Relaxed structures from a DFT study of B on C's site at the Si core of the basal 90° Shockley partial in SiC (P63mc)

They can include metastable forms and reference structures, such as a clean host or a free molecule. Learned potentials proposed many of the starting structures, and made any amorphous part.

The defect in the dipole's cell (BC447Si448, charge +1), relaxed in r2SCAN:
896
Lattice="19.5527 -20.1928 -1.5565 17.7566 20.1928 1.5522 0 0 12.3107" pbc="T T T"
Si 8.976 -2.384 -0.186
C 8.891 -5.499 -0.064
C 17.565 -17.969 -0.008
Si 19.361 -17.344 -0.005
C 19.445 -15.451 -0.007
Si 15.933 -14.796 -0.004
Si 21.237 -14.826 -0.009
C 15.966 -12.906 -0.008
C 21.278 -12.923 -0.012
Si 14.204 -12.271 -0.009
Si 19.508 -12.29 -0.011
Si 24.85 -12.315 -0.02
C 14.204 -10.4 -0.012
C 19.519 -10.397 -0.012
C 24.864 -10.403 -0.015
Si 12.43 -9.784 -0.014
Si 17.742 -9.767 -0.012
Si 23.084 -9.759 -0.013
Si 28.433 -9.773 -0.016
C 12.413 -7.912 -0.02
C 17.723 -7.873 -0.012
C 23.079 -7.847 -0.012
C 28.445 -7.844 -0.009
Si 8.884 -7.346 -0.036
Si 14.174 -7.28 -0.013
Si 19.493 -7.242 -0.012
Si 24.862 -7.205 -0.012
Si 30.241 -7.23 -0.01
C 14.134 -5.404 -0.011
C 19.443 -5.351 -0.012
C 24.84 -5.289 -0.011
C 30.273 -5.321 -0.006
Si 10.647 -4.883 -0.02
Si 5.408 -4.808 -0.021
Si 15.879 -4.748 -0.009
Si 21.209 -4.708 -0.015
Si 32.09 -4.71 -0.003
Si 26.633 -4.628 0.023
C 10.655 -3.054 -0.01
C 5.489 -2.923 -0.018
C 15.78 -2.857 -0.003
C 21.099 -2.81 -0.021
C 32.177 -2.803 0.001
Si 13.993 -2.254 0
Si 3.788 -2.237 0.013
Si 19.275 -2.199 -0.013
Si 30.395 -2.158 -0.004
Si 24.693 -2.123 -0.012
C 13.79 -0.367 0.024
C 19.07 -0.313 -0.011
C 30.638 -0.255 -0.017
C 35.997 -0.307 0.002
C 26.605 -2.684 0.064
C 4.05 -0.345 0.075
Si 5.93 0.244 0.125
Si 11.994 0.228 0.069
Si 27.237 0.592 0.45
Si 9.407 0.204 1.201
C 8.072 -3.024 1.362
Si 25.11 0.549 1.406
C 8.967 2.094 1.413
C 20.221 -17.981 1.538
Si 22.033 -17.363 1.54
C 22.112 -15.468 1.531
C 16.8 -15.434 1.533
Si 23.915 -14.854 1.523
Si 18.579 -14.809 1.531
C 13.323 -12.879 1.531
C 18.619 -12.913 1.529
C 23.949 -12.942 1.521
Si 16.854 -12.28 1.529
Si 22.175 -12.298 1.526
C 11.549 -10.403 1.527
C 16.859 -10.398 1.527
C 22.19 -10.396 1.526
C 27.539 -10.416 1.522
Si 9.773 -9.797 1.522
Si 15.085 -9.774 1.527
Si 20.408 -9.763 1.527
Si 25.76 -9.761 1.524
C 9.766 -7.935 1.51
C 15.065 -7.892 1.525
C 20.395 -7.862 1.527
C 25.764 -7.837 1.527
Si 11.532 -7.319 1.525
Si 16.827 -7.256 1.527
Si 22.171 -7.227 1.526
Si 27.552 -7.199 1.532
C 6.257 -5.45 1.516
C 11.512 -5.46 1.528
C 16.778 -5.37 1.529
C 22.128 -5.328 1.525
C 27.562 -5.277 1.543
Si 8.03 -4.872 1.457
Si 13.245 -4.785 1.528
Si 18.533 -4.726 1.527
Si 23.903 -4.676 1.523
Si 29.389 -4.674 1.538
C 2.886 -2.869 1.544
C 13.172 -2.895 1.539
C 18.422 -2.832 1.528
C 23.802 -2.773 1.513
C 29.46 -2.772 1.546
Si 6.372 -2.356 1.527
Si 11.399 -2.31 1.525
Si 16.617 -2.217 1.537
Si 21.958 -2.176 1.518
Si 33.123 -2.185 1.542
C 21.73 -0.29 1.505
C 33.354 -0.289 1.521
Si 19.912 0.33 1.525
Si 35.157 0.333 1.536
C 14.386 2.176 1.547
C 19.732 2.221 1.533
C 24.911 2.397 1.546
Si 5.177 2.795 1.546
Si 10.753 2.754 1.514
Si 16.156 2.82 1.541
Si 21.471 2.87 1.531
C 5.243 4.695 1.536
C 10.687 4.656 1.53
C 16.069 4.71 1.539
C 21.397 4.754 1.538
Si 7.053 5.303 1.508
Si 12.469 5.311 1.538
Si 17.837 5.356 1.538
Si 23.142 5.418 1.547
C 7.074 7.225 1.526
C 12.444 7.221 1.539
C 17.798 7.25 1.54
C 23.117 7.293 1.544
C 28.423 7.333 1.545
Si 10.654 7.846 1.537
Si 16.012 7.867 1.541
Si 21.339 7.895 1.541
Si 26.648 7.93 1.547
C 10.659 9.763 1.542
C 16.007 9.762 1.543
C 21.328 9.771 1.541
C 26.643 9.787 1.537
Si 14.23 10.395 1.544
Si 19.556 10.399 1.542
Si 24.866 10.394 1.539
C 14.252 12.303 1.548
C 19.571 12.289 1.545
C 24.866 12.258 1.535
Si 16.041 12.926 1.548
Si 21.346 12.903 1.542
C 21.389 14.784 1.544
Si 27.672 -2.093 1.604
C 11.158 -0.421 1.591
C 1.337 -0.317 1.556
C 16.402 -0.332 1.553
Si 3.147 0.302 1.571
Si 14.576 0.284 1.579
Si 29.935 0.387 1.577
C 3.345 2.193 1.554
C 30.077 2.286 1.571
Si 31.85 2.894 1.558
Si 26.65 3.03 1.615
C 31.914 4.778 1.55
C 26.656 4.875 1.579
Si 28.421 5.474 1.555
C 16.096 14.821 1.552
Si 17.892 15.449 1.552
C 18.001 17.345 1.559
Si 16.253 17.99 1.559
C 6.743 -0.521 1.76
C 28.176 -0.237 1.801
C 8.276 -0.525 2.472
Si 8.809 -2.355 2.905
Si 8.883 -7.332 3.045
C 8.88 -5.474 3.019
Si 10.62 -4.827 3.048
Si 24.693 -2.12 3.032
C 24.414 -0.233 2.982
Si 22.561 0.365 3.035
Si 7.939 2.717 2.972
C 7.951 4.638 3.026
C 17.566 -17.966 3.075
Si 19.36 -17.342 3.076
C 19.445 -15.449 3.071
Si 15.946 -14.78 3.072
Si 21.236 -14.824 3.069
C 15.973 -12.897 3.07
C 21.278 -12.922 3.066
Si 14.207 -12.273 3.07
Si 19.508 -12.289 3.068
Si 24.852 -12.317 3.058
C 14.206 -10.402 3.067
C 19.519 -10.397 3.067
C 24.866 -10.403 3.063
Si 12.433 -9.789 3.064
Si 17.742 -9.767 3.067
Si 23.084 -9.76 3.065
Si 28.433 -9.77 3.063
C 12.42 -7.922 3.059
C 17.722 -7.874 3.067
C 23.079 -7.847 3.065
C 28.444 -7.839 3.072
Si 14.176 -7.281 3.062
Si 19.492 -7.242 3.066
Si 24.861 -7.204 3.065
Si 30.238 -7.218 3.077
C 14.138 -5.405 3.063
C 19.442 -5.351 3.066
C 24.837 -5.29 3.063
C 30.266 -5.299 3.089
Si 5.409 -4.814 3.066
Si 15.879 -4.746 3.068
Si 21.207 -4.708 3.063
Si 32.091 -4.707 3.08
Si 26.627 -4.629 3.069
C 5.494 -2.937 3.074
C 10.577 -2.934 3.055
C 15.778 -2.853 3.074
C 21.096 -2.812 3.058
C 32.184 -2.81 3.089
C 26.578 -2.692 3.068
Si 3.783 -2.246 3.083
Si 13.985 -2.247 3.083
Si 19.275 -2.199 3.065
Si 30.417 -2.12 3.085
C 13.706 -0.366 3.137
C 3.966 -0.349 3.115
C 19.066 -0.314 3.06
C 30.825 -0.253 3.056
C 35.995 -0.304 3.087
Si 5.762 0.241 3.149
Si 0.498 0.32 3.101
Si 17.258 0.311 3.078
Si 32.566 0.358 3.076
C 6.063 2.13 3.069
C 11.664 2.118 3.085
C 17.076 2.203 3.076
C 22.353 2.251 3.073
C 32.705 2.253 3.087
C 27.523 2.389 3.148
Si 13.455 2.78 3.087
Si 18.827 2.844 3.071
Si 24.062 2.943 3.093
Si 34.48 2.87 3.085
Si 29.274 3.008 3.102
C 13.378 4.678 3.078
C 18.742 4.731 3.075
C 24.026 4.812 3.095
C 29.295 4.858 3.087
Si 9.757 5.274 3.064
Si 15.158 5.332 3.079
Si 20.497 5.379 3.076
Si 31.067 5.442 3.087
Si 25.772 5.471 3.105
C 9.756 7.202 3.074
C 15.123 7.235 3.08
C 20.462 7.266 3.078
C 25.764 7.331 3.09
Si 7.976 7.856 3.069
Si 13.333 7.854 3.081
Si 18.681 7.88 3.079
Si 23.989 7.919 3.083
Si 29.309 7.929 3.084
C 13.334 9.76 3.083
C 18.672 9.766 3.081
C 23.981 9.782 3.078
Si 11.555 10.406 3.083
Si 16.898 10.397 3.082
Si 22.208 10.399 3.08
C 11.573 12.328 3.09
C 16.919 12.296 3.086
C 22.216 12.277 3.08
Si 13.37 12.939 3.088
Si 18.699 12.919 3.085
Si 23.99 12.876 3.073
C 13.417 14.841 3.093
C 18.753 14.808 3.089
Si 20.538 15.43 3.086
Si 15.226 15.46 3.093
C 15.331 17.36 3.098
Si 18.909 17.979 3.099
Si 11.824 0.219 3.186
Si 27.881 0.579 3.468
Si 8.339 0.214 4.294
C 8.058 -3.003 4.496
Si 29.971 0.544 4.503
C 8.794 2.08 4.503
C 20.217 -17.98 4.616
Si 22.028 -17.361 4.616
C 22.111 -15.466 4.607
C 16.796 -15.436 4.612
Si 23.913 -14.852 4.598
Si 18.578 -14.811 4.611
C 13.319 -12.887 4.609
C 18.618 -12.915 4.608
C 23.949 -12.941 4.597
Si 16.854 -12.281 4.609
Si 22.175 -12.298 4.603
C 11.549 -10.404 4.603
C 16.858 -10.398 4.608
C 22.189 -10.397 4.604
C 27.538 -10.416 4.598
Si 9.773 -9.798 4.597
Si 15.084 -9.773 4.606
Si 20.409 -9.763 4.605
Si 25.76 -9.76 4.601
C 9.767 -7.938 4.583
C 15.064 -7.89 4.604
C 20.395 -7.86 4.605
C 25.762 -7.834 4.605
Si 11.53 -7.317 4.589
Si 16.827 -7.255 4.605
Si 22.172 -7.225 4.604
Si 27.546 -7.189 4.61
C 6.257 -5.457 4.598
C 11.51 -5.454 4.581
C 16.778 -5.37 4.606
C 22.131 -5.324 4.603
C 27.538 -5.251 4.62
Si 8.021 -4.863 4.556
Si 13.252 -4.796 4.602
Si 18.533 -4.726 4.606
Si 23.909 -4.671 4.6
Si 29.341 -4.616 4.611
C 2.888 -2.863 4.625
C 13.186 -2.916 4.611
C 18.423 -2.832 4.607
C 23.819 -2.763 4.589
C 29.338 -2.634 4.613
Si 11.418 -2.363 4.625
Si 6.376 -2.297 4.61
Si 16.62 -2.217 4.612
Si 21.959 -2.172 4.594
Si 33.13 -2.182 4.619
C 16.418 -0.331 4.618
C 21.707 -0.29 4.569
C 33.36 -0.287 4.628
Si 14.602 0.286 4.637
Si 19.9 0.33 4.594
Si 35.156 0.335 4.631
Si 25.106 0.397 4.577
C 3.358 2.188 4.639
C 14.402 2.178 4.62
C 19.721 2.221 4.61
C 24.951 2.296 4.621
C 30.14 2.396 4.629
Si 10.683 2.681 4.598
Si 5.196 2.78 4.63
Si 16.165 2.823 4.617
Si 21.457 2.871 4.607
Si 31.89 2.94 4.626
C 10.654 4.615 4.609
C 5.25 4.685 4.617
C 16.074 4.712 4.616
C 21.39 4.756 4.614
C 31.936 4.81 4.624
C 26.653 4.854 4.642
Si 7.06 5.29 4.588
Si 12.452 5.291 4.614
Si 17.84 5.357 4.616
Si 23.131 5.431 4.619
Si 28.419 5.462 4.631
C 7.077 7.217 4.604
C 12.435 7.21 4.617
C 17.8 7.251 4.618
C 23.111 7.302 4.62
C 28.422 7.326 4.624
Si 10.651 7.846 4.614
Si 16.014 7.868 4.618
Si 21.335 7.898 4.618
Si 26.648 7.932 4.623
C 10.657 9.764 4.619
C 16.008 9.762 4.621
C 21.326 9.773 4.618
C 26.643 9.787 4.614
Si 14.231 10.398 4.622
Si 19.555 10.4 4.62
Si 24.867 10.396 4.615
C 14.254 12.305 4.626
C 19.57 12.289 4.623
C 24.867 12.263 4.611
Si 16.042 12.926 4.626
Si 21.345 12.903 4.621
C 16.097 14.821 4.63
C 21.388 14.783 4.623
Si 17.893 15.45 4.63
C 18.003 17.348 4.638
Si 16.254 17.991 4.638
Si 27.383 -2.072 4.66
C 6.592 -0.401 4.69
C 1.348 -0.317 4.651
Si 3.172 0.298 4.673
Si 26.655 3 4.656
C 11.028 -0.534 4.835
C 26.869 -0.235 4.773
C 9.485 -0.553 5.511
Si 8.976 -2.384 5.97
Si 15.931 -14.797 6.148
Si 21.235 -14.827 6.148
C 15.964 -12.908 6.146
C 21.278 -12.924 6.144
Si 14.202 -12.274 6.146
Si 19.508 -12.29 6.146
Si 24.85 -12.315 6.136
C 14.203 -10.402 6.144
C 19.519 -10.398 6.145
C 24.864 -10.402 6.14
Si 12.429 -9.785 6.141
Si 17.742 -9.767 6.146
Si 23.083 -9.76 6.142
Si 28.433 -9.771 6.138
C 12.414 -7.913 6.136
C 17.723 -7.873 6.145
C 23.078 -7.847 6.143
C 28.444 -7.841 6.143
Si 8.884 -7.346 6.12
Si 14.174 -7.28 6.143
Si 19.493 -7.241 6.144
Si 24.859 -7.205 6.144
Si 30.237 -7.218 6.138
C 8.891 -5.499 6.092
C 14.134 -5.404 6.145
C 19.443 -5.35 6.144
C 24.833 -5.289 6.147
C 30.263 -5.297 6.136
Si 10.647 -4.884 6.135
Si 5.409 -4.808 6.135
Si 15.879 -4.747 6.146
Si 21.208 -4.706 6.142
Si 32.084 -4.7 6.147
C 10.655 -3.054 6.145
C 5.489 -2.923 6.138
C 21.1 -2.808 6.14
C 32.162 -2.792 6.145
Si 19.275 -2.197 6.145
Si 30.379 -2.119 6.135
C 19.07 -0.311 6.148
C 24.243 -0.257 6.093
C 30.65 -0.224 6.103
Si 22.493 0.357 6.121
Si 32.492 0.368 6.14
C 11.691 2.119 6.14
C 22.341 2.251 6.141
Si 7.95 2.72 6.091
Si 24.049 2.954 6.135
C 7.955 4.641 6.126
C 24.021 4.819 6.148
Si 9.757 5.277 6.144
Si 7.976 7.856 6.146
C 17.556 -17.969 6.156
Si 19.356 -17.345 6.156
C 19.443 -15.452 6.151
Si 26.621 -4.633 6.178
C 15.781 -2.856 6.152
C 26.566 -2.694 6.23
Si 13.994 -2.254 6.156
Si 3.788 -2.236 6.169
Si 24.65 -2.119 6.159
C 13.791 -0.366 6.179
C 4.049 -0.345 6.231
C 35.989 -0.305 6.172
Si 11.995 0.228 6.225
Si 0.486 0.322 6.18
Si 17.25 0.311 6.162
C 6.094 2.14 6.186
C 17.072 2.203 6.159
C 32.69 2.253 6.165
C 27.502 2.378 6.2
Si 13.468 2.792 6.151
Si 18.826 2.842 6.153
Si 34.474 2.867 6.166
Si 29.262 2.961 6.169
C 13.383 4.685 6.154
C 18.742 4.729 6.155
C 29.286 4.828 6.17
Si 15.161 5.336 6.154
Si 20.497 5.378 6.155
Si 31.059 5.431 6.162
Si 25.769 5.473 6.166
C 9.757 7.204 6.151
C 15.125 7.237 6.156
C 20.463 7.266 6.157
C 25.764 7.331 6.162
Si 13.334 7.853 6.155
Si 18.681 7.88 6.158
Si 23.988 7.919 6.158
Si 29.309 7.929 6.16
C 13.334 9.759 6.158
C 18.672 9.766 6.159
C 23.981 9.782 6.155
Si 11.556 10.405 6.159
Si 16.898 10.397 6.161
Si 22.208 10.399 6.157
C 11.577 12.323 6.164
C 16.919 12.296 6.164
C 22.216 12.276 6.158
Si 13.371 12.94 6.166
Si 18.7 12.92 6.163
Si 23.991 12.873 6.153
C 13.42 14.84 6.171
C 18.753 14.81 6.167
Si 20.539 15.433 6.165
Si 15.227 15.46 6.17
C 15.334 17.36 6.176
Si 18.91 17.98 6.181
Si 5.929 0.244 6.28
Si 27.157 0.565 6.441
Si 9.407 0.204 7.356
C 8.072 -3.024 7.517
Si 25.071 0.566 7.54
Si 8.03 -4.872 7.612
C 8.967 2.094 7.568
C 20.218 -17.983 7.695
Si 22.031 -17.364 7.696
C 22.111 -15.469 7.687
C 16.788 -15.441 7.689
Si 23.914 -14.854 7.678
Si 18.572 -14.813 7.688
C 13.319 -12.889 7.686
C 18.615 -12.917 7.685
C 23.949 -12.943 7.677
Si 16.85 -12.286 7.685
Si 22.175 -12.299 7.682
C 11.549 -10.405 7.681
C 16.857 -10.402 7.684
C 22.19 -10.397 7.682
C 27.539 -10.416 7.676
Si 9.773 -9.799 7.678
Si 15.084 -9.775 7.683
Si 20.408 -9.764 7.683
Si 25.76 -9.762 7.679
C 9.766 -7.936 7.666
C 15.065 -7.893 7.68
C 20.394 -7.862 7.683
C 25.764 -7.838 7.682
Si 11.532 -7.32 7.68
Si 16.827 -7.256 7.683
Si 22.171 -7.227 7.682
Si 27.552 -7.203 7.686
C 6.257 -5.451 7.672
C 11.512 -5.46 7.683
C 16.778 -5.371 7.684
C 22.127 -5.329 7.683
C 27.561 -5.281 7.695
Si 13.245 -4.785 7.683
Si 18.532 -4.726 7.683
Si 23.902 -4.678 7.686
Si 29.387 -4.676 7.689
C 2.885 -2.869 7.7
C 13.172 -2.895 7.694
C 18.422 -2.832 7.685
C 23.797 -2.774 7.692
C 29.452 -2.77 7.693
Si 6.372 -2.356 7.683
Si 11.399 -2.31 7.68
Si 16.617 -2.217 7.693
Si 21.953 -2.175 7.685
Si 33.107 -2.183 7.693
Si 27.658 -2.125 7.731
C 11.159 -0.421 7.746
C 1.336 -0.318 7.715
C 16.402 -0.331 7.71
C 21.714 -0.289 7.683
C 33.302 -0.284 7.699
Si 3.146 0.302 7.728
Si 14.576 0.284 7.735
Si 19.903 0.331 7.692
Si 35.132 0.334 7.705
Si 29.914 0.397 7.679
C 3.345 2.193 7.711
C 14.386 2.176 7.703
C 19.729 2.222 7.692
C 30.068 2.284 7.708
C 24.896 2.412 7.686
Si 5.177 2.795 7.702
Si 10.753 2.754 7.669
Si 16.156 2.82 7.698
Si 21.467 2.873 7.687
Si 31.846 2.894 7.702
Si 26.632 3.051 7.699
C 5.243 4.695 7.692
C 10.687 4.656 7.685
C 16.07 4.711 7.695
C 21.396 4.755 7.695
C 31.909 4.776 7.702
C 26.651 4.883 7.71
Si 7.053 5.303 7.664
Si 12.469 5.311 7.693
Si 17.838 5.356 7.694
Si 23.14 5.421 7.697
Si 28.42 5.47 7.701
C 7.074 7.225 7.681
C 12.443 7.221 7.695
C 17.799 7.25 7.696
C 23.117 7.295 7.698
C 28.424 7.329 7.7
Si 10.653 7.846 7.692
Si 16.012 7.867 7.697
Si 21.338 7.896 7.696
Si 26.648 7.929 7.701
C 10.658 9.764 7.696
C 16.008 9.762 7.699
C 21.328 9.771 7.696
C 26.644 9.786 7.692
Si 14.23 10.396 7.699
Si 19.556 10.399 7.698
Si 24.866 10.393 7.694
C 14.253 12.303 7.703
C 19.572 12.289 7.701
C 24.866 12.258 7.69
Si 16.041 12.926 7.704
Si 21.347 12.904 7.698
C 16.096 14.822 7.709
C 21.389 14.784 7.7
Si 17.891 15.449 7.708
C 18 17.347 7.716
Si 16.251 17.991 7.716
C 28.15 -0.247 7.758
C 6.744 -0.521 7.915
C 8.277 -0.525 8.627
Si 8.809 -2.355 9.06
Si 7.94 2.716 9.127
C 17.554 -17.97 9.229
Si 19.353 -17.345 9.23
C 19.44 -15.452 9.226
Si 15.929 -14.797 9.228
Si 21.233 -14.826 9.224
C 15.964 -12.909 9.225
C 21.276 -12.923 9.221
Si 14.203 -12.277 9.226
Si 19.506 -12.291 9.223
Si 24.852 -12.317 9.213
C 14.205 -10.405 9.222
C 19.518 -10.398 9.222
C 24.866 -10.404 9.218
Si 12.432 -9.79 9.22
Si 17.741 -9.768 9.222
Si 23.084 -9.761 9.22
Si 28.433 -9.772 9.218
C 12.42 -7.923 9.214
C 17.722 -7.875 9.222
C 23.079 -7.848 9.221
C 28.444 -7.844 9.226
Si 8.884 -7.333 9.2
Si 14.176 -7.281 9.218
Si 19.492 -7.243 9.222
Si 24.862 -7.208 9.221
Si 30.24 -7.23 9.226
C 8.88 -5.475 9.175
C 14.137 -5.405 9.218
C 19.441 -5.352 9.223
C 24.841 -5.294 9.221
C 30.272 -5.32 9.232
Si 5.409 -4.814 9.221
Si 10.62 -4.828 9.204
Si 15.878 -4.746 9.223
Si 21.206 -4.709 9.221
Si 32.089 -4.711 9.231
Si 26.635 -4.639 9.226
C 5.495 -2.937 9.229
C 10.577 -2.934 9.21
C 15.777 -2.853 9.229
C 21.092 -2.814 9.22
C 32.175 -2.804 9.238
C 26.611 -2.699 9.229
Si 3.783 -2.247 9.239
Si 13.984 -2.247 9.238
Si 19.272 -2.2 9.225
Si 30.397 -2.156 9.246
Si 24.719 -2.127 9.202
C 19.061 -0.314 9.224
C 35.985 -0.305 9.243
C 24.466 -0.224 9.159
Si 17.255 0.311 9.238
Si 22.567 0.372 9.202
C 6.064 2.13 9.224
C 11.664 2.118 9.24
C 17.076 2.204 9.234
C 32.667 2.245 9.248
C 22.361 2.255 9.229
C 27.48 2.415 9.237
Si 13.455 2.78 9.243
Si 18.828 2.845 9.23
Si 34.46 2.864 9.245
Si 24.062 2.962 9.236
Si 29.259 2.984 9.233
C 7.951 4.638 9.181
C 13.378 4.678 9.234
C 18.743 4.731 9.232
C 24.028 4.821 9.248
C 29.284 4.835 9.241
Si 9.757 5.274 9.219
Si 15.157 5.332 9.235
Si 20.499 5.38 9.233
Si 31.058 5.429 9.24
C 9.756 7.202 9.229
C 15.123 7.235 9.235
C 20.463 7.267 9.235
C 25.768 7.326 9.244
Si 7.976 7.856 9.224
Si 13.333 7.854 9.236
Si 18.682 7.88 9.235
Si 23.99 7.917 9.238
Si 29.309 7.927 9.238
C 13.333 9.76 9.238
C 18.672 9.766 9.236
C 23.983 9.779 9.233
Si 11.555 10.407 9.234
Si 16.898 10.398 9.238
Si 22.209 10.398 9.235
C 11.572 12.329 9.237
C 16.919 12.296 9.241
C 22.217 12.276 9.236
Si 13.368 12.942 9.24
Si 18.699 12.919 9.241
Si 23.99 12.875 9.229
C 13.413 14.845 9.243
C 18.753 14.809 9.245
Si 20.538 15.43 9.242
Si 15.222 15.463 9.246
C 13.706 -0.366 9.292
C 3.968 -0.349 9.269
C 30.656 -0.251 9.258
Si 5.763 0.24 9.304
Si 11.824 0.219 9.341
Si 0.494 0.319 9.256
Si 32.487 0.359 9.253
Si 27.555 0.609 9.252
Si 25.777 5.467 9.256
C 15.32 17.365 9.251
Si 18.908 17.979 9.255
Si 8.339 0.214 10.449
C 9.767 -7.938 10.738
Si 11.53 -7.318 10.744
C 11.51 -5.455 10.736
Si 8.022 -4.863 10.711
C 8.058 -3.003 10.651
C 23.831 -2.764 10.745
C 21.721 -0.292 10.728
Si 25.168 0.484 10.729
C 8.794 2.08 10.658
Si 7.06 5.29 10.743
C 20.218 -17.981 10.767
Si 22.029 -17.361 10.769
C 22.111 -15.467 10.761
C 16.789 -15.441 10.766
Si 23.914 -14.853 10.753
Si 18.574 -14.813 10.765
C 13.32 -12.888 10.766
C 18.616 -12.917 10.763
C 23.949 -12.942 10.752
Si 16.851 -12.285 10.763
Si 22.175 -12.298 10.758
C 11.549 -10.405 10.758
C 16.857 -10.401 10.761
C 22.19 -10.397 10.759
C 27.538 -10.418 10.754
Si 9.774 -9.799 10.753
Si 15.084 -9.774 10.76
Si 20.409 -9.763 10.76
Si 25.76 -9.763 10.757
C 15.064 -7.89 10.758
C 20.396 -7.861 10.76
C 25.763 -7.838 10.76
Si 16.826 -7.256 10.76
Si 22.174 -7.225 10.76
Si 27.548 -7.197 10.766
C 6.258 -5.457 10.753
C 16.777 -5.371 10.762
C 22.134 -5.325 10.759
C 27.549 -5.263 10.777
Si 13.251 -4.796 10.757
Si 18.531 -4.727 10.761
Si 23.914 -4.673 10.756
Si 29.372 -4.668 10.771
C 2.888 -2.864 10.779
C 13.186 -2.917 10.766
C 18.42 -2.834 10.763
C 29.41 -2.744 10.777
Si 11.418 -2.363 10.78
Si 6.376 -2.297 10.765
Si 16.617 -2.218 10.768
Si 21.966 -2.176 10.75
Si 33.122 -2.188 10.775
Si 27.546 -2.15 10.809
C 6.593 -0.401 10.845
C 1.351 -0.318 10.802
C 16.414 -0.332 10.775
C 33.329 -0.291 10.777
Si 3.174 0.297 10.826
Si 14.601 0.286 10.793
Si 19.906 0.33 10.752
Si 35.141 0.332 10.781
Si 29.846 0.476 10.783
C 3.36 2.187 10.793
C 14.402 2.179 10.776
C 19.729 2.222 10.766
C 24.959 2.333 10.774
C 30.045 2.325 10.792
Si 10.683 2.681 10.753
Si 5.197 2.78 10.785
Si 16.164 2.823 10.772
Si 21.466 2.873 10.766
Si 31.839 2.904 10.786
Si 26.673 3 10.833
C 10.654 4.615 10.764
C 5.25 4.685 10.772
C 16.074 4.712 10.772
C 21.395 4.756 10.771
C 26.663 4.849 10.797
C 31.907 4.781 10.782
Si 12.452 5.291 10.77
Si 17.84 5.357 10.771
Si 23.137 5.431 10.778
Si 28.425 5.459 10.791
C 7.077 7.217 10.759
C 12.436 7.21 10.772
C 17.8 7.251 10.773
C 23.114 7.301 10.776
C 28.425 7.322 10.779
Si 10.652 7.846 10.769
Si 16.014 7.868 10.774
Si 21.337 7.898 10.774
Si 26.651 7.928 10.78
C 10.658 9.764 10.773
C 16.008 9.763 10.776
C 21.327 9.773 10.774
C 26.644 9.784 10.77
Si 14.23 10.398 10.776
Si 19.556 10.4 10.776
Si 24.868 10.394 10.771
C 14.252 12.306 10.779
C 19.571 12.289 10.778
C 24.868 12.262 10.767
Si 16.041 12.927 10.78
Si 21.346 12.902 10.776
C 16.095 14.823 10.783
C 21.388 14.782 10.778
Si 17.891 15.45 10.784
C 17.998 17.349 10.792
Si 16.248 17.991 10.792
C 11.028 -0.534 10.99
B 27.5 -0.191 10.953
C 9.485 -0.553 11.667
C 24.329 -0.248 12.221
Si 7.951 2.72 12.246
Si 0.49 0.321 12.328
Si 17.25 0.311 12.316
Si 22.534 0.359 12.26
Si 32.491 0.358 12.306
C 6.095 2.139 12.341
C 11.691 2.119 12.296
C 17.074 2.203 12.313
C 32.669 2.245 12.319
C 22.359 2.251 12.296
Si 13.467 2.792 12.306
Si 18.828 2.842 12.308
Si 34.463 2.863 12.32
Si 24.065 2.958 12.312
C 7.955 4.642 12.281
C 13.383 4.685 12.309
C 18.743 4.73 12.31
C 24.028 4.819 12.31
C 29.288 4.831 12.332
Si 9.758 5.277 12.299
Si 15.16 5.336 12.309
Si 20.499 5.378 12.311
Si 31.057 5.429 12.325
Si 25.78 5.461 12.335
C 9.758 7.204 12.307
C 15.125 7.237 12.311
C 20.463 7.266 12.313
C 25.768 7.323 12.319
Si 7.976 7.855 12.301
Si 13.334 7.853 12.31
Si 18.682 7.88 12.313
Si 23.991 7.916 12.315
Si 29.31 7.928 12.317
C 13.335 9.758 12.313
C 18.672 9.766 12.314
C 23.983 9.779 12.311
Si 11.557 10.402 12.314
Si 16.898 10.398 12.315
Si 22.21 10.397 12.313
C 11.577 12.318 12.319
C 16.918 12.297 12.318
C 22.217 12.275 12.313
Si 13.37 12.938 12.32
Si 18.699 12.919 12.318
Si 23.991 12.872 12.308
C 13.419 14.84 12.324
C 18.753 14.81 12.322
Si 20.539 15.432 12.32
Si 15.226 15.46 12.325
C 15.329 17.361 12.331
Si 18.91 17.979 12.334
C 27.498 2.412 12.41
Si 29.246 2.968 12.361
